Relaxed structures from a DFT study of these cases:
- SiH2I2 adsorbed on methylated amorphous SiO2 (a model of SiOCH), with 2.8 Si-CH3 and 1.4 OH per nm²
- the reaction O-H* + SiH2I2 → O-SiH2I* + HI on methylated amorphous SiO2 (a model of SiOCH), with 2.8 Si-CH3 and 1.4 OH per nm²
- the reaction O-H* + SiH2I2 → O-SiHI2* + H2 on methylated amorphous SiO2 (a model of SiOCH), with 2.8 Si-CH3 and 1.4 OH per nm²

They can include metastable forms and reference structures, such as a clean host or a free molecule. Learned potentials proposed many of the starting structures, and made any amorphous part.

A slab (C4H22I2O56Si30), relaxed in r2SCAN+rVV10 with the first 34 atoms held:
114
Lattice="12.0481 0 0 -0.1842 12.0409 0 0 0 30" pbc="T T F"
H 6.495 8.504 6
H 1.397 2.37 6.221
H 5.891 4.253 6.189
H 11.44 11.547 6.236
O 0.269 11.59 6.618
O 0.771 2.226 6.933
O 8.161 3.645 7.092
H 10.634 4.226 7.212
Si 6.606 3.958 7.436
Si 6.571 8.685 7.449
Si 0.771 0.764 7.654
O 7.192 10.182 7.744
H 2.94 4.14 7.884
Si 9.444 3.98 8.027
O 5.941 2.668 8.148
O 7.549 7.546 8.092
O 5.076 8.57 8.086
O 2.237 0.405 8.21
O 6.488 5.182 8.481
O 9.145 0.083 8.704
O 11.695 0.874 8.784
O 9.067 5.368 8.81
O 3.884 10.753 8.875
O 9.703 2.679 8.951
Si 7.654 6.183 8.968
Si 7.948 10.878 9
Si 3.326 0.06 9.346
Si 10.2 1.178 9.301
Si 4.285 9.267 9.312
O 8.806 9.659 9.647
O 2.968 8.441 9.835
O 6.863 11.426 10.101
O 5.329 9.28 10.562
O 2.308 11.819 10.685
Si 3.012 4.297 9.33
O 3.006 5.891 9.481
O 4.474 1.162 9.661
Si 5.367 2.514 9.672
O 4.38 3.743 9.992
O 1.792 3.593 10.134
O 7.303 6.461 10.516
Si 2.843 7.028 10.586
O 6.529 2.622 10.822
O 10.324 1.087 10.903
Si 9.201 9.474 11.211
O 1.398 6.813 11.293
O 11.715 3.27 11.534
O 10.684 10.012 11.47
O 4.126 7.039 11.592
Si 1.286 3.32 11.65
O 9.016 7.962 11.719
Si 7.096 11.466 11.715
Si 10.464 2.333 11.926
O 9.036 3.155 11.873
Si 4.968 8.404 11.92
Si 7.577 2.407 12.046
Si 7.67 7.087 11.952
Si 1.997 0.297 12.127
O 7.942 0.843 12.065
O 8.175 10.346 12.095
O 1.948 1.93 12.195
O 0.309 11.827 12.322
O 6.407 7.963 12.517
O 1.68 4.585 12.616
Si 1.15 6.13 12.752
Si 11.438 10.593 12.773
O 5.869 11.278 12.751
O 3.988 9.26 12.876
O 7.992 5.958 13.036
O 0.288 9.35 13.275
O 2.73 11.625 13.257
O 10.767 1.813 13.412
O 11.694 6.126 13.363
O 7.086 2.743 13.556
H 9.217 3.894 13.735
O 1.93 7.168 13.747
O 10.395 11.222 13.859
Si 3.351 10.291 13.956
Si 1.137 8.48 14.349
Si 5.97 11.244 14.416
Si 10.346 0.675 14.487
O 9.176 4.279 14.62
Si 8.498 5.77 14.576
H 7.04 9.092 14.688
H 8.266 10.352 14.731
O 8.813 1.014 14.862
Si 7.409 1.859 14.929
Si 11.293 6.491 14.94
O 2.268 9.502 14.88
O 6.263 0.714 14.964
O 9.701 6.814 14.951
C 7.257 10.099 15.047
O 4.518 10.75 14.952
I 3.458 3.176 15.246
O 0.056 7.862 15.38
H 6.236 5.43 15.454
C 7.101 6.033 15.736
H 6.802 7.083 15.708
O 11.321 0.711 15.775
H 11.415 4.183 15.758
H 2.305 0.249 16.006
H 0.857 5.078 16.108
C 11.815 5.145 16.079
H 7.221 10.09 16.139
H 11.327 1.464 16.371
C 7.3 2.762 16.522
H 6.409 3.386 16.579
H 8.177 3.372 16.718
Si 2.963 1.331 16.757
H 7.371 5.795 16.765
H 11.472 5.346 17.096
H 7.219 2.002 17.304
H 4.203 0.907 17.433
I 1.39 2.069 18.492

A slab (C4H22I2O56Si30), relaxed in r2SCAN+rVV10 with the first 34 atoms held:
114
Lattice="12.0481 0 0 -0.1842 12.0409 0 0 0 30" pbc="T T F"
H 6.495 8.504 6
H 1.397 2.37 6.221
H 5.891 4.253 6.189
H 11.44 11.547 6.236
O 0.269 11.59 6.618
O 0.771 2.226 6.933
O 8.161 3.645 7.092
H 10.634 4.226 7.212
Si 6.606 3.958 7.436
Si 6.571 8.685 7.449
Si 0.771 0.764 7.654
O 7.192 10.182 7.744
H 2.94 4.14 7.884
Si 9.444 3.98 8.027
O 5.941 2.668 8.148
O 7.549 7.546 8.092
O 5.076 8.57 8.086
O 2.237 0.405 8.21
O 6.488 5.182 8.481
O 9.145 0.083 8.704
O 11.695 0.874 8.784
O 9.067 5.368 8.81
O 3.884 10.753 8.875
O 9.703 2.679 8.951
Si 7.654 6.183 8.968
Si 7.948 10.878 9
Si 3.326 0.06 9.346
Si 10.2 1.178 9.301
Si 4.285 9.267 9.312
O 8.806 9.659 9.647
O 2.968 8.441 9.835
O 6.863 11.426 10.101
O 5.329 9.28 10.562
O 2.308 11.819 10.685
Si 3.013 4.298 9.331
O 3.003 5.892 9.476
O 4.473 1.165 9.665
Si 5.368 2.517 9.671
O 4.381 3.745 9.991
O 1.8 3.591 10.148
O 7.295 6.473 10.511
Si 2.847 7.025 10.587
O 6.541 2.64 10.807
O 10.332 1.089 10.903
Si 9.201 9.481 11.214
O 1.411 6.786 11.309
O 10.681 10.02 11.485
O 11.733 3.259 11.56
O 4.135 7.036 11.587
Si 1.303 3.313 11.665
O 9.01 7.968 11.719
Si 7.095 11.473 11.714
Si 10.474 2.323 11.941
O 9.05 3.153 11.886
Si 7.661 7.098 11.948
Si 4.964 8.408 11.92
O 7.935 0.855 12.045
Si 7.58 2.419 12.038
Si 2.007 0.287 12.131
O 8.182 10.36 12.098
O 1.97 1.923 12.216
O 0.321 11.821 12.334
O 6.404 7.979 12.52
O 1.717 4.564 12.645
O 5.869 11.278 12.748
Si 1.179 6.11 12.775
Si 11.445 10.589 12.788
O 3.965 9.261 12.859
O 7.97 5.958 13.021
O 0.293 9.339 13.277
O 2.739 11.629 13.272
O 10.779 1.791 13.423
O 11.728 6.086 13.396
O 7.063 2.76 13.536
H 9.226 3.923 13.722
O 1.951 7.166 13.755
O 10.437 11.223 13.907
Si 3.355 10.283 13.963
Si 1.145 8.47 14.353
Si 5.969 11.258 14.415
Si 10.31 0.681 14.51
H 3.802 2.228 14.52
O 9.174 4.307 14.607
Si 8.497 5.796 14.557
H 8.279 10.373 14.701
O 8.753 0.982 14.781
H 7.042 9.126 14.753
O 6.205 0.743 14.937
Si 7.38 1.863 14.904
O 9.696 6.861 14.884
O 2.266 9.502 14.886
O 4.54 10.707 14.947
H 1.455 2.876 14.952
Si 11.277 6.492 14.95
C 7.279 10.146 15.059
O 0.065 7.852 15.385
Si 2.781 2.578 15.522
H 6.252 5.471 15.459
C 7.122 6.065 15.739
H 6.829 7.117 15.726
H 11.35 4.193 15.824
O 11.062 0.894 15.919
H 11.959 0.58 16.071
C 11.679 5.173 16.164
H 7.276 10.187 16.151
H 0.704 5.15 16.354
C 7.317 2.761 16.498
H 6.45 3.417 16.568
H 8.22 3.337 16.682
I 3.556 4.559 16.724
H 7.402 5.81 16.762
I 2.489 0.68 17.039
H 11.188 5.387 17.116
H 7.219 2.004 17.279

A slab (C4H22I2O56Si30), relaxed in r2SCAN+rVV10 with the first 34 atoms held:
114
Lattice="12.0481 0 0 -0.1842 12.0409 0 0 0 30" pbc="T T F"
H 6.495 8.504 6
H 1.397 2.37 6.221
H 5.891 4.253 6.189
H 11.44 11.547 6.236
O 0.269 11.59 6.618
O 0.771 2.226 6.933
O 8.161 3.645 7.092
H 10.634 4.226 7.212
Si 6.606 3.958 7.436
Si 6.571 8.685 7.449
Si 0.771 0.764 7.654
O 7.192 10.182 7.744
H 2.94 4.14 7.884
Si 9.444 3.98 8.027
O 5.941 2.668 8.148
O 7.549 7.546 8.092
O 5.076 8.57 8.086
O 2.237 0.405 8.21
O 6.488 5.182 8.481
O 9.145 0.083 8.704
O 11.695 0.874 8.784
O 9.067 5.368 8.81
O 3.884 10.753 8.875
O 9.703 2.679 8.951
Si 7.654 6.183 8.968
Si 7.948 10.878 9
Si 3.326 0.06 9.346
Si 10.2 1.178 9.301
Si 4.285 9.267 9.312
O 8.806 9.659 9.647
O 2.968 8.441 9.835
O 6.863 11.426 10.101
O 5.329 9.28 10.562
O 2.308 11.819 10.685
Si 3.013 4.298 9.331
O 3.004 5.892 9.475
O 4.473 1.165 9.665
Si 5.368 2.517 9.671
O 4.381 3.745 9.991
O 1.799 3.593 10.149
O 7.295 6.473 10.511
Si 2.847 7.025 10.587
O 6.539 2.639 10.808
O 10.331 1.089 10.903
Si 9.201 9.481 11.214
O 1.412 6.786 11.311
O 10.682 10.02 11.485
O 11.732 3.258 11.561
O 4.135 7.036 11.587
Si 1.303 3.313 11.667
O 9.011 7.968 11.719
Si 7.096 11.472 11.714
Si 10.474 2.323 11.942
O 9.05 3.152 11.887
Si 7.66 7.098 11.948
Si 4.963 8.408 11.92
O 7.936 0.854 12.045
Si 7.58 2.418 12.037
Si 2.007 0.288 12.131
O 8.184 10.36 12.098
O 1.97 1.924 12.216
O 0.32 11.822 12.332
O 6.404 7.98 12.52
O 1.716 4.563 12.648
O 5.87 11.276 12.749
Si 1.178 6.11 12.777
Si 11.446 10.589 12.787
O 3.963 9.26 12.858
O 7.967 5.959 13.023
O 0.296 9.339 13.273
O 2.739 11.629 13.271
O 10.779 1.789 13.423
O 11.726 6.088 13.395
O 7.062 2.756 13.536
H 9.219 3.924 13.718
O 1.951 7.165 13.757
O 10.44 11.221 13.908
Si 3.355 10.283 13.962
Si 1.145 8.471 14.352
Si 5.971 11.255 14.416
Si 10.311 0.679 14.51
H 3.8 2.226 14.508
O 9.168 4.306 14.605
Si 8.495 5.795 14.557
H 7.039 9.121 14.75
H 8.28 10.366 14.705
O 8.753 0.977 14.782
O 6.206 0.739 14.939
Si 7.38 1.86 14.904
Si 11.276 6.495 14.949
O 9.695 6.86 14.885
O 2.267 9.501 14.886
O 4.54 10.705 14.946
H 1.453 2.866 14.952
C 7.278 10.139 15.059
O 0.063 7.855 15.383
Si 2.783 2.572 15.515
H 6.243 5.498 15.458
C 7.126 6.07 15.744
H 11.321 4.203 15.848
H 6.855 7.128 15.75
O 11.064 0.894 15.918
H 11.96 0.575 16.071
C 11.684 5.18 16.163
H 7.272 10.176 16.151
H 0.715 5.136 16.313
C 7.316 2.762 16.495
H 6.46 3.433 16.553
H 8.227 3.323 16.685
I 3.556 4.551 16.721
H 7.404 5.793 16.762
I 2.498 0.671 17.031
H 11.235 5.418 17.131
H 7.197 2.009 17.279

A slab (C4H22I2O56Si30), relaxed in r2SCAN+rVV10 with the first 34 atoms held:
114
Lattice="12.0481 0 0 -0.1842 12.0409 0 0 0 30" pbc="T T F"
H 6.495 8.504 6
H 1.397 2.37 6.221
H 5.891 4.253 6.189
H 11.44 11.547 6.236
O 0.269 11.59 6.618
O 0.771 2.226 6.933
O 8.161 3.645 7.092
H 10.634 4.226 7.212
Si 6.606 3.958 7.436
Si 6.571 8.685 7.449
Si 0.771 0.764 7.654
O 7.192 10.182 7.744
H 2.94 4.14 7.884
Si 9.444 3.98 8.027
O 5.941 2.668 8.148
O 7.549 7.546 8.092
O 5.076 8.57 8.086
O 2.237 0.405 8.21
O 6.488 5.182 8.481
O 9.145 0.083 8.704
O 11.695 0.874 8.784
O 9.067 5.368 8.81
O 3.884 10.753 8.875
O 9.703 2.679 8.951
Si 7.654 6.183 8.968
Si 7.948 10.878 9
Si 3.326 0.06 9.346
Si 10.2 1.178 9.301
Si 4.285 9.267 9.312
O 8.806 9.659 9.647
O 2.968 8.441 9.835
O 6.863 11.426 10.101
O 5.329 9.28 10.562
O 2.308 11.819 10.685
Si 3.01 4.294 9.33
O 2.999 5.888 9.48
O 4.474 1.163 9.664
Si 5.367 2.516 9.672
O 4.379 3.744 9.991
O 1.792 3.581 10.135
O 7.304 6.464 10.516
Si 2.845 7.027 10.585
O 6.535 2.635 10.816
O 10.321 1.08 10.904
Si 9.205 9.476 11.21
O 1.402 6.814 11.295
O 11.722 3.246 11.548
O 10.693 10.007 11.457
O 4.132 7.035 11.587
Si 1.292 3.312 11.654
O 9.013 7.965 11.722
Si 7.097 11.467 11.715
Si 10.467 2.315 11.94
O 9.045 3.148 11.886
Si 4.965 8.405 11.919
Si 7.576 2.414 12.044
Si 7.667 7.092 11.954
Si 2.005 0.295 12.13
O 7.931 0.85 12.058
O 8.187 10.356 12.093
O 1.966 1.93 12.21
O 0.317 11.824 12.329
O 6.404 7.971 12.518
O 1.676 4.581 12.613
Si 1.158 6.128 12.753
Si 11.446 10.583 12.764
O 5.872 11.269 12.751
O 3.972 9.259 12.862
O 7.98 5.964 13.041
O 0.297 9.341 13.263
O 2.741 11.632 13.266
O 10.768 1.786 13.427
O 11.701 6.131 13.359
O 7.077 2.758 13.55
H 9.221 3.907 13.72
O 1.939 7.166 13.749
O 10.394 11.199 13.848
Si 3.354 10.286 13.956
Si 1.144 8.478 14.346
Si 5.968 11.252 14.417
Si 10.307 0.641 14.481
O 9.2 4.295 14.605
Si 8.511 5.781 14.572
H 7.035 9.113 14.729
H 8.273 10.359 14.726
O 8.766 0.979 14.806
O 6.215 0.735 14.944
Si 7.385 1.857 14.914
Si 11.296 6.5 14.932
O 9.708 6.837 14.929
O 2.265 9.508 14.88
O 4.531 10.718 14.949
H 1.415 1.78 14.992
C 7.266 10.126 15.061
I 3.732 3.961 15.363
O 0.061 7.866 15.378
H 6.298 5.391 15.535
H 11.501 4.174 15.679
H 6.805 7.072 15.719
O 11.213 0.659 15.819
C 7.145 6.036 15.768
H 3.427 0.817 16.049
Si 2.493 1.954 15.98
C 11.802 5.146 16.07
H 0.838 5.157 16.198
H 7.243 10.142 16.153
H 11.165 1.395 16.434
C 7.353 2.736 16.523
H 6.46 3.345 16.65
H 8.234 3.353 16.676
H 7.457 5.837 16.794
H 11.355 5.274 17.059
H 7.332 1.958 17.292
I 1.453 2.213 18.185

A slab (C4H22I2O56Si30), relaxed in r2SCAN+rVV10 with the first 34 atoms held:
114
Lattice="12.0481 0 0 -0.1842 12.0409 0 0 0 30" pbc="T T F"
H 6.495 8.504 6
H 1.397 2.37 6.221
H 5.891 4.253 6.189
H 11.44 11.547 6.236
O 0.269 11.59 6.618
O 0.771 2.226 6.933
O 8.161 3.645 7.092
H 10.634 4.226 7.212
Si 6.606 3.958 7.436
Si 6.571 8.685 7.449
Si 0.771 0.764 7.654
O 7.192 10.182 7.744
H 2.94 4.14 7.884
Si 9.444 3.98 8.027
O 5.941 2.668 8.148
O 7.549 7.546 8.092
O 5.076 8.57 8.086
O 2.237 0.405 8.21
O 6.488 5.182 8.481
O 9.145 0.083 8.704
O 11.695 0.874 8.784
O 9.067 5.368 8.81
O 3.884 10.753 8.875
O 9.703 2.679 8.951
Si 7.654 6.183 8.968
Si 7.948 10.878 9
Si 3.326 0.06 9.346
Si 10.2 1.178 9.301
Si 4.285 9.267 9.312
O 8.806 9.659 9.647
O 2.968 8.441 9.835
O 6.863 11.426 10.101
O 5.329 9.28 10.562
O 2.308 11.819 10.685
Si 3.015 4.301 9.33
O 3.018 5.896 9.471
O 4.474 1.163 9.663
Si 5.366 2.515 9.67
O 4.379 3.742 9.991
O 1.794 3.609 10.145
O 7.304 6.467 10.514
Si 2.849 7.025 10.584
O 6.537 2.635 10.807
O 10.324 1.086 10.903
Si 9.198 9.484 11.215
O 1.409 6.785 11.295
O 11.724 3.261 11.541
O 10.674 10.034 11.49
O 4.132 7.038 11.59
Si 1.294 3.316 11.658
O 9.017 7.97 11.72
Si 7.09 11.472 11.715
Si 10.469 2.327 11.932
O 9.044 3.154 11.879
Si 4.97 8.405 11.921
Si 7.577 2.418 12.036
Si 7.673 7.092 11.95
Si 2.003 0.295 12.129
O 7.931 0.852 12.055
O 8.172 10.355 12.099
O 1.966 1.929 12.197
O 0.312 11.836 12.326
O 6.41 7.968 12.518
O 1.691 4.566 12.647
O 5.861 11.28 12.746
Si 1.159 6.115 12.76
Si 11.44 10.606 12.789
O 3.989 9.257 12.877
O 7.994 5.959 13.028
O 0.29 9.355 13.275
O 2.726 11.615 13.261
O 10.777 1.806 13.416
O 11.701 6.114 13.367
O 7.063 2.764 13.535
H 9.23 3.901 13.733
O 1.934 7.163 13.746
O 10.437 11.24 13.913
Si 3.352 10.284 13.96
Si 1.137 8.474 14.344
Si 5.96 11.258 14.411
Si 10.32 0.702 14.513
O 9.17 4.283 14.619
Si 8.497 5.773 14.569
H 7.04 9.116 14.706
H 8.264 10.378 14.73
O 8.768 1.009 14.804
O 6.228 0.736 14.939
Si 7.383 1.874 14.903
Si 11.29 6.485 14.942
O 9.7 6.819 14.94
O 2.27 9.489 14.879
O 4.518 10.743 14.955
C 7.257 10.128 15.052
H 6.229 5.451 15.438
O 0.054 7.861 15.376
I 3.123 2.754 15.453
C 7.097 6.046 15.725
H 6.807 7.099 15.695
H 11.438 4.175 15.789
O 11.09 0.921 15.912
H 11.968 0.562 16.071
C 11.802 5.154 16.1
H 7.224 10.132 16.145
H 0.843 5.119 16.167
C 7.276 2.776 16.496
H 6.379 3.394 16.552
H 8.149 3.394 16.685
H 7.361 5.807 16.755
H 11.421 5.36 17.103
H 4.904 0.773 17.298
H 7.211 2.019 17.281
Si 3.588 1.418 17.432
I 1.741 11.685 17.731
H 3.518 2.294 18.618

A slab (C4H22I2O56Si30), relaxed in r2SCAN+rVV10 with the first 34 atoms held:
114
Lattice="12.0481 0 0 -0.1842 12.0409 0 0 0 30" pbc="T T F"
H 6.495 8.504 6
H 1.397 2.37 6.221
H 5.891 4.253 6.189
H 11.44 11.547 6.236
O 0.269 11.59 6.618
O 0.771 2.226 6.933
O 8.161 3.645 7.092
H 10.634 4.226 7.212
Si 6.606 3.958 7.436
Si 6.571 8.685 7.449
Si 0.771 0.764 7.654
O 7.192 10.182 7.744
H 2.94 4.14 7.884
Si 9.444 3.98 8.027
O 5.941 2.668 8.148
O 7.549 7.546 8.092
O 5.076 8.57 8.086
O 2.237 0.405 8.21
O 6.488 5.182 8.481
O 9.145 0.083 8.704
O 11.695 0.874 8.784
O 9.067 5.368 8.81
O 3.884 10.753 8.875
O 9.703 2.679 8.951
Si 7.654 6.183 8.968
Si 7.948 10.878 9
Si 3.326 0.06 9.346
Si 10.2 1.178 9.301
Si 4.285 9.267 9.312
O 8.806 9.659 9.647
O 2.968 8.441 9.835
O 6.863 11.426 10.101
O 5.329 9.28 10.562
O 2.308 11.819 10.685
Si 3.008 4.292 9.331
O 2.993 5.886 9.482
O 4.474 1.164 9.663
Si 5.366 2.516 9.671
O 4.379 3.745 9.99
O 1.793 3.576 10.135
O 7.305 6.463 10.517
Si 2.843 7.027 10.584
O 6.534 2.633 10.814
O 10.322 1.08 10.904
Si 9.206 9.477 11.21
O 1.4 6.817 11.296
O 11.722 3.247 11.549
O 10.693 10.01 11.46
O 4.132 7.033 11.584
Si 1.293 3.311 11.655
O 9.015 7.966 11.722
Si 7.097 11.466 11.714
Si 10.465 2.318 11.938
O 9.043 3.15 11.882
Si 4.966 8.402 11.917
Si 7.576 2.414 12.042
Si 7.669 7.092 11.954
Si 2.007 0.294 12.132
O 7.932 0.849 12.058
O 8.186 10.355 12.093
O 1.965 1.929 12.215
O 0.319 11.824 12.333
O 6.405 7.969 12.518
O 1.676 4.584 12.609
O 5.872 11.269 12.75
Si 1.155 6.129 12.752
Si 11.445 10.584 12.767
O 3.974 9.254 12.863
O 7.982 5.964 13.043
O 0.294 9.34 13.266
O 2.747 11.629 13.263
O 10.762 1.791 13.426
O 11.699 6.129 13.36
O 7.076 2.756 13.547
H 9.213 3.905 13.734
O 1.937 7.164 13.751
O 10.393 11.202 13.851
Si 3.356 10.283 13.955
Si 1.142 8.477 14.348
Si 5.968 11.251 14.415
Si 10.306 0.645 14.483
O 9.177 4.291 14.62
Si 8.504 5.783 14.578
H 7.027 9.111 14.74
H 8.272 10.35 14.709
O 8.764 0.977 14.811
O 6.214 0.734 14.943
Si 7.383 1.857 14.912
Si 11.295 6.498 14.935
O 9.707 6.832 14.936
O 2.266 9.506 14.879
O 4.532 10.716 14.948
H 1.602 1.436 15.115
C 7.269 10.126 15.059
I 3.707 3.852 15.336
O 0.061 7.865 15.38
H 6.25 5.487 15.496
H 11.457 4.178 15.712
O 11.217 0.67 15.817
C 7.137 6.059 15.768
H 6.869 7.118 15.772
Si 2.61 1.819 16.117
C 11.804 5.147 16.073
H 0.845 5.123 16.158
H 7.258 10.154 16.151
H 3.632 0.785 16.355
H 11.185 1.416 16.421
C 7.342 2.746 16.516
H 6.511 3.445 16.585
H 8.271 3.276 16.712
H 7.425 5.789 16.785
H 11.401 5.307 17.075
H 7.198 1.987 17.289
I 1.432 2.216 18.232

A slab (C4H20O56Si29), relaxed in r2SCAN+rVV10 with the first 34 atoms held:
109
Lattice="12.0481 0 0 -0.1842 12.0409 0 0 0 30" pbc="T T F"
H 6.495 8.504 6
H 1.397 2.37 6.221
H 5.891 4.253 6.189
H 11.44 11.547 6.236
O 0.269 11.59 6.618
O 0.771 2.226 6.933
O 8.161 3.645 7.092
H 10.634 4.226 7.212
Si 6.606 3.958 7.436
Si 6.571 8.685 7.449
Si 0.771 0.764 7.654
O 7.192 10.182 7.744
H 2.94 4.14 7.884
Si 9.444 3.98 8.027
O 5.941 2.668 8.148
O 7.549 7.546 8.092
O 5.076 8.57 8.086
O 2.237 0.405 8.21
O 6.488 5.182 8.481
O 9.145 0.083 8.704
O 11.695 0.874 8.784
O 9.067 5.368 8.81
O 3.884 10.753 8.875
O 9.703 2.679 8.951
Si 7.654 6.183 8.968
Si 7.948 10.878 9
Si 3.326 0.06 9.346
Si 10.2 1.178 9.301
Si 4.285 9.267 9.312
O 8.806 9.659 9.647
O 2.968 8.441 9.835
O 6.863 11.426 10.101
O 5.329 9.28 10.562
O 2.308 11.819 10.685
Si 3.014 4.297 9.331
O 3.01 5.892 9.47
O 4.473 1.163 9.662
Si 5.366 2.515 9.669
O 4.383 3.745 9.99
O 1.801 3.596 10.151
O 7.305 6.464 10.516
Si 2.85 7.024 10.581
O 6.536 2.627 10.809
O 10.323 1.086 10.904
Si 9.204 9.479 11.211
O 1.409 6.794 11.292
O 11.727 3.259 11.546
O 10.685 10.021 11.475
O 4.137 7.032 11.582
Si 1.3 3.313 11.668
O 9.018 7.967 11.721
Si 7.094 11.466 11.714
Si 10.467 2.331 11.928
O 9.04 3.156 11.87
Si 4.967 8.403 11.919
Si 7.578 2.413 12.036
Si 7.672 7.092 11.951
Si 2.006 0.292 12.134
O 7.931 0.847 12.068
O 8.182 10.354 12.095
O 1.966 1.927 12.215
O 0.315 11.829 12.332
O 6.408 7.967 12.518
O 1.686 4.574 12.644
O 5.865 11.261 12.742
Si 1.159 6.121 12.754
Si 11.438 10.598 12.781
O 3.975 9.248 12.869
O 7.996 5.96 13.033
O 0.276 9.348 13.286
O 2.738 11.615 13.26
O 10.755 1.813 13.418
O 11.697 6.126 13.353
O 7.074 2.763 13.539
H 9.212 3.888 13.746
O 1.93 7.167 13.747
O 10.397 11.23 13.872
Si 3.352 10.279 13.96
Si 1.135 8.477 14.352
Si 5.964 11.243 14.408
Si 10.317 0.679 14.491
O 9.172 4.281 14.629
Si 8.499 5.774 14.572
H 7.052 9.111 14.717
H 8.277 10.371 14.713
O 8.781 1.022 14.849
O 6.226 0.726 14.923
Si 7.374 1.865 14.906
Si 11.296 6.484 14.93
O 9.706 6.813 14.948
O 2.265 9.496 14.883
O 4.532 10.712 14.949
C 7.273 10.127 15.05
O 0.059 7.849 15.384
H 6.234 5.458 15.45
H 11.51 4.153 15.648
C 7.104 6.052 15.732
H 6.817 7.105 15.701
O 11.253 0.746 15.81
C 11.817 5.118 16.05
H 7.252 10.143 16.142
H 0.855 5.126 16.169
H 11.175 1.514 16.378
C 7.23 2.77 16.494
H 6.32 3.369 16.536
H 8.085 3.409 16.695
H 7.372 5.814 16.762
H 11.374 5.241 17.041
H 7.16 2.014 17.279

A slab (C4H21IO56Si30), relaxed in r2SCAN+rVV10 with the first 34 atoms held:
112
Lattice="12.0481 0 0 -0.1842 12.0409 0 0 0 30" pbc="T T F"
H 6.495 8.504 6
H 1.397 2.37 6.221
H 5.891 4.253 6.189
H 11.44 11.547 6.236
O 0.269 11.59 6.618
O 0.771 2.226 6.933
O 8.161 3.645 7.092
H 10.634 4.226 7.212
Si 6.606 3.958 7.436
Si 6.571 8.685 7.449
Si 0.771 0.764 7.654
O 7.192 10.182 7.744
H 2.94 4.14 7.884
Si 9.444 3.98 8.027
O 5.941 2.668 8.148
O 7.549 7.546 8.092
O 5.076 8.57 8.086
O 2.237 0.405 8.21
O 6.488 5.182 8.481
O 9.145 0.083 8.704
O 11.695 0.874 8.784
O 9.067 5.368 8.81
O 3.884 10.753 8.875
O 9.703 2.679 8.951
Si 7.654 6.183 8.968
Si 7.948 10.878 9
Si 3.326 0.06 9.346
Si 10.2 1.178 9.301
Si 4.285 9.267 9.312
O 8.806 9.659 9.647
O 2.968 8.441 9.835
O 6.863 11.426 10.101
O 5.329 9.28 10.562
O 2.308 11.819 10.685
Si 3.013 4.3 9.33
O 3.009 5.895 9.466
O 4.473 1.164 9.662
Si 5.365 2.516 9.669
O 4.382 3.746 9.99
O 1.799 3.603 10.15
O 7.31 6.465 10.516
Si 2.85 7.023 10.581
O 6.537 2.63 10.805
O 10.327 1.09 10.905
Si 9.204 9.486 11.213
O 1.41 6.791 11.295
O 11.732 3.261 11.548
O 10.679 10.041 11.486
O 4.141 7.028 11.578
Si 1.305 3.316 11.669
O 9.024 7.972 11.72
Si 7.091 11.469 11.714
Si 10.469 2.338 11.926
O 9.041 3.158 11.871
Si 4.973 8.397 11.917
Si 7.577 2.416 12.033
Si 7.68 7.093 11.951
Si 2.013 0.294 12.134
O 7.931 0.85 12.062
O 8.178 10.357 12.097
O 1.977 1.928 12.204
O 0.319 11.841 12.351
O 6.414 7.965 12.516
O 1.692 4.574 12.647
O 5.861 11.268 12.742
Si 1.16 6.119 12.759
Si 11.437 10.611 12.791
O 3.982 9.237 12.872
O 8.007 5.962 13.031
O 2.747 11.599 13.245
O 0.271 9.359 13.296
O 10.759 1.823 13.42
O 11.7 6.122 13.365
O 7.063 2.767 13.531
H 9.215 3.894 13.749
O 1.93 7.171 13.746
O 10.408 11.249 13.898
Si 3.359 10.272 13.958
Si 1.134 8.477 14.352
Si 5.96 11.251 14.408
Si 10.294 0.708 14.49
O 9.157 4.279 14.634
Si 8.498 5.776 14.575
H 7.063 9.127 14.713
H 8.278 10.394 14.719
O 8.756 1.021 14.83
O 6.207 0.736 14.919
Si 7.355 1.876 14.903
Si 11.297 6.482 14.943
O 2.268 9.495 14.882
O 9.706 6.813 14.952
O 4.534 10.707 14.951
C 7.275 10.142 15.05
H 6.224 5.468 15.427
O 0.057 7.856 15.387
C 7.091 6.061 15.721
H 6.804 7.114 15.682
H 11.434 4.169 15.765
O 11.143 0.891 15.852
I 2.332 1.853 16.029
H 0.86 5.083 16.119
C 11.818 5.138 16.081
H 7.247 10.153 16.143
H 0.601 11.099 16.364
C 7.203 2.778 16.491
H 6.283 3.362 16.53
Si 0.429 0.458 16.671
H 8.049 3.426 16.7
H 7.342 5.825 16.755
H 11.465 5.337 17.095
H 7.137 2.019 17.275
H 0.181 0.671 18.108
